Relaxed crystal structures

BaBiO3 (C2/m), relaxed in HSE06:
{"group": "I2/m", "cell": {"a": 6.182, "b": 6.136, "c": 8.659, "beta": 90.41}, "sites": [["Ba", "4i", 0.5075, 0, 0.2486], ["Bi", "2a", 0, 0, 0], ["Bi", "2c", 0, 0, 0.5], ["O", "4i", 0.0732, 0, 0.2623], ["O", "8j", 0.2632, 0.2591, -0.0405]]}

Ba2PbTeO6 (R-3), relaxed in HSE06:
{"group": "R-3", "cell": {"a": 6.177, "c": 14.698}, "sites": [["Ba", "6c", 0, 0, 0.2532], ["Pb", "3a", 0, 0, 0], ["Te", "3b", 0, 0, 0.5], ["O", "18f", 0.2538, 0.3806, 0.0907]]}

Ba2TeO5 (P4/mmm), relaxed in HSE06:
{"group": "P4/mmm", "cell": {"a": 6.036, "c": 3.899}, "sites": [["Ba", "2e", 0, 0.5, 0.5], ["Te", "1a", 0, 0, 0], ["O", "1b", 0, 0, 0.5], ["O", "4j", 0.2223, 0.2223, 0]]}

BaPbSn2O6 (Imm2), relaxed in HSE06:
{"group": "Imm2", "cell": {"a": 5.801, "b": 8.199, "c": 5.832}, "sites": [["Ba", "2a", 0, 0, 0], ["Pb", "2b", 0, 0.5, 0.0528], ["Sn", "4d", 0, 0.2478, 0.497], ["O", "2a", 0, 0, 0.4678], ["O", "2b", 0, 0.5, 0.4854], ["O", "8e", 0.2417, 0.2679, 0.2337]]}

BaPbSn2O6 (R3), relaxed in HSE06:
{"group": "R3", "cell": {"a": 5.802, "c": 14.228}, "sites": [["Ba", "3a", 0, 0, 0.256], ["Pb", "3a", 0, 0, 0.7743], ["Sn", "3a", 0, 0, 0.006], ["Sn", "3a", 0, 0, 0.5037], ["O", "9b", 0.2036, 0.3345, 0.0858], ["O", "9b", 0.8147, 0.6804, 0.9129]]}

BaSn2O5 (Cmmm), relaxed in HSE06:
{"group": "Cmmm", "cell": {"a": 4.192, "b": 12.978, "c": 3.997}, "sites": [["Ba", "2c", 0.5, 0, 0.5], ["Sn", "4i", 0, 0.1592, 0], ["O", "2a", 0, 0, 0], ["O", "4i", 0, 0.3211, 0], ["O", "4j", 0, 0.141, 0.5]]}

BaPb2HfO6 (R3), relaxed in HSE06:
{"group": "R3", "cell": {"a": 5.953, "c": 14.54}, "sites": [["Ba", "3a", 0, 0, 0.26], ["Pb", "3a", 0, 0, 0.7837], ["Hf", "3a", 0, 0, 0.0099], ["Pb", "3a", 0, 0, 0.5054], ["O", "9b", 0.2065, 0.3301, 0.0836], ["O", "9b", 0.808, 0.6909, 0.9121]]}

BaBi2MgO6 (R3), relaxed in HSE06:
{"group": "R3", "cell": {"a": 5.822, "c": 14.549}, "sites": [["Ba", "3a", 0, 0, 0.262], ["Bi", "3a", 0, 0, 0.7968], ["Mg", "3a", 0, 0, 0.0157], ["Bi", "3a", 0, 0, 0.5008], ["O", "9b", 0.247, 0.3368, 0.0877], ["O", "9b", 0.8018, 0.6891, 0.9084]]}

BaIn2PoO6 (R3), relaxed in HSE06:
{"group": "R3", "cell": {"a": 5.877, "c": 14.863}, "sites": [["Ba", "3a", 0, 0, 0.262], ["Po", "3a", 0, 0, 0.8], ["In", "3a", 0, 0, 0.0128], ["In", "3a", 0, 0, 0.4957], ["O", "9b", 0.2839, 0.3363, 0.0815], ["O", "9b", 0.7914, 0.7032, 0.8993]]}

BaPbSn2O6 (R3), relaxed in HSE06:
{"group": "R3", "cell": {"a": 5.548, "c": 18.669}, "sites": [["Ba", "3a", 0, 0, 0.343], ["Pb", "3a", 0, 0, 0.5864], ["Sn", "3a", 0, 0, 0.1368], ["Sn", "3a", 0, 0, 0.8081], ["O", "9b", 0.3273, 0.0356, 0.2034], ["O", "9b", 0.6707, 0.9489, 0.7475]]}
